Relaxed point defects in Mg2IrSi (P63/mmc)

Each is one defect in a periodic cell, named by the atoms that it adds and removes. Nearby atoms may have rearranged, and its site needn't be the most stable one. Unless it was free, the lattice is the bulk crystal's, which may come from another functional.

One Mg vacancy (Ir14Mg27Si14), relaxed in r2SCAN:
55
Lattice="4.1668 0 -8.8325 2.0834 10.8257 0 8.3336 -7.2171 0" pbc="T T T"
Mg 8.321 -2.387 -8.079
Mg 12.487 -2.36 -8.059
Mg 6.313 1.215 -8.08
Mg 10.375 1.214 -8.081
Mg 8.38 4.767 -8.096
Mg 12.478 4.796 -8.062
Mg 6.231 8.393 -8.099
Ir 4.17 2.41 -6.801
Si 10.414 -3.609 -6.676
Si 4.176 0.001 -6.687
Si 6.251 3.616 -6.672
Ir 6.254 -1.204 -6.617
Ir 10.408 -1.201 -6.6
Ir 8.335 2.411 -6.575
Ir 12.505 2.405 -6.603
Ir 6.246 6.019 -6.616
Ir 10.417 6.01 -6.616
Si 8.332 7.211 -6.622
Si 8.308 0.014 -6.528
Si 12.495 -0.02 -6.542
Si 10.441 3.619 -6.531
Mg 10.419 1.203 -5.154
Mg 8.365 -2.448 -5.137
Mg 8.283 4.805 -5.139
Mg 6.269 8.469 -5.146
Mg 10.789 -5.812 -4.947
Mg 5.891 1.419 -4.945
Mg 4.158 4.388 -4.94
Mg 8.35 -4.891 -3.726
Mg 10.468 -1.185 -3.706
Mg 6.309 -1.149 -3.724
Mg 8.319 2.35 -3.705
Mg 6.173 6.042 -3.725
Mg 4.131 9.657 -3.706
Si 6.253 -3.608 -2.276
Si 4.168 0.034 -2.314
Si 2.113 3.586 -2.331
Si 6.221 3.594 -2.313
Ir 4.17 -2.392 -2.231
Ir 8.344 -2.414 -2.246
Si 8.351 -0.019 -2.175
Ir 2.055 1.184 -2.198
Ir 6.279 1.183 -2.18
Ir 10.416 1.201 -2.193
Si 10.393 3.604 -2.192
Ir 4.17 4.844 -2.186
Ir 8.317 4.807 -2.244
Si 4.172 7.239 -2.181
Mg 4.164 2.406 -0.926
Mg 8.337 -4.788 -0.754
Mg 6.231 -1.214 -0.761
Mg 6.277 6.019 -0.763
Mg 2.09 -1.184 -0.744
Mg 8.305 2.42 -0.743
Mg 2.095 5.962 -0.743

One Ir vacancy (Ir13Mg28Si14), relaxed in r2SCAN:
55
Lattice="4.1668 0 -8.8325 2.0834 10.8257 0 8.3336 -7.2171 0" pbc="T T T"
Mg 12.507 -2.484 -8.085
Mg 8.294 -2.388 -8.097
Mg 6.16 1.235 -8.087
Mg 10.431 1.194 -8.1
Mg 12.56 4.844 -8.085
Mg 8.361 4.852 -8.096
Mg 6.257 8.381 -8.088
Si 10.33 -3.548 -6.635
Ir 6.247 -1.177 -6.625
Ir 10.437 -1.199 -6.625
Si 4.155 -0.108 -6.626
Si 8.354 -0.008 -6.629
Si 12.5 0.021 -6.614
Ir 8.325 2.387 -6.627
Ir 12.486 2.418 -6.622
Si 6.341 3.65 -6.634
Si 10.395 3.596 -6.623
Ir 6.227 5.999 -6.622
Ir 10.44 6.004 -6.624
Si 8.334 7.218 -6.62
Mg 10.505 -5.975 -5.17
Mg 8.302 -2.38 -5.154
Mg 6.174 1.245 -5.176
Mg 4.161 4.716 -5.17
Mg 8.344 4.828 -5.154
Mg 10.412 1.209 -5.147
Mg 6.264 8.383 -5.148
Mg 8.366 -4.815 -3.724
Mg 6.234 -1.162 -3.665
Mg 10.435 -1.207 -3.673
Mg 8.302 2.396 -3.669
Mg 6.216 5.983 -3.666
Mg 4.18 9.631 -3.673
Mg 4.18 2.401 -3.509
Si 6.239 -3.603 -2.271
Si 10.413 3.597 -2.252
Ir 4.163 -2.407 -2.21
Ir 8.33 -2.404 -2.237
Si 4.166 -0.011 -2.164
Si 8.334 0 -2.209
Ir 2.082 1.203 -2.207
Ir 6.251 1.202 -2.176
Ir 10.415 1.199 -2.211
Si 2.082 3.618 -2.209
Si 6.258 3.611 -2.161
Ir 4.167 4.812 -2.18
Ir 8.334 4.81 -2.236
Si 4.165 7.219 -2.195
Mg 8.314 -4.81 -0.9
Mg 2.057 -1.185 -0.754
Mg 2.065 5.999 -0.755
Mg 6.286 6.028 -0.755
Mg 6.266 -1.231 -0.746
Mg 4.145 2.403 -0.685
Mg 8.354 2.416 -0.747

One Si vacancy (Ir14Mg28Si13), relaxed in r2SCAN:
55
Lattice="4.1668 0 -8.8325 2.0834 10.8257 0 8.3336 -7.2171 0" pbc="T T T"
Mg 8.345 -2.417 -8.11
Mg 12.494 -2.398 -8.112
Mg 6.088 1.114 -8.055
Mg 10.405 1.185 -8.11
Mg 8.335 4.81 -8.126
Mg 6.242 8.607 -8.054
Mg 12.657 4.714 -8.048
Si 10.399 -3.618 -6.63
Ir 6.365 -1.286 -6.63
Ir 10.414 -1.207 -6.629
Si 8.332 0.011 -6.631
Si 12.508 -0.015 -6.629
Ir 12.368 2.339 -6.628
Ir 8.329 2.405 -6.63
Ir 4.173 2.546 -6.629
Si 6.272 3.616 -6.627
Si 10.393 3.62 -6.628
Ir 6.25 6.01 -6.627
Ir 10.412 6.007 -6.63
Si 8.328 7.188 -6.63
Mg 10.577 -6.111 -5.202
Mg 6.079 1.111 -5.205
Mg 4.158 4.825 -5.151
Mg 6.248 8.584 -5.202
Mg 8.354 -2.412 -5.15
Mg 10.397 1.184 -5.148
Mg 8.331 4.812 -5.132
Mg 8.4 -4.845 -3.713
Mg 6.284 -1.225 -3.672
Mg 8.268 2.368 -3.713
Mg 6.24 6.067 -3.698
Mg 4.126 9.591 -3.665
Mg 10.421 -1.204 -3.648
Mg 4.155 2.449 -3.649
Si 6.266 -3.618 -2.239
Ir 4.177 -2.415 -2.214
Ir 8.344 -2.406 -2.212
Si 4.158 -0.013 -2.245
Si 8.321 -0.003 -2.212
Ir 2.077 1.192 -2.213
Ir 6.225 1.196 -2.214
Ir 10.403 1.202 -2.212
Si 2.088 3.615 -2.187
Si 6.238 3.609 -2.213
Si 10.405 3.599 -2.208
Ir 4.168 4.822 -2.187
Ir 8.334 4.801 -2.24
Si 4.169 7.217 -2.189
Mg 8.326 -4.784 -0.776
Mg 2.115 -1.219 -0.762
Mg 6.243 -1.212 -0.763
Mg 8.29 2.387 -0.776
Mg 4.112 2.36 -0.714
Mg 6.318 5.982 -0.727
Mg 2.076 6.083 -0.705
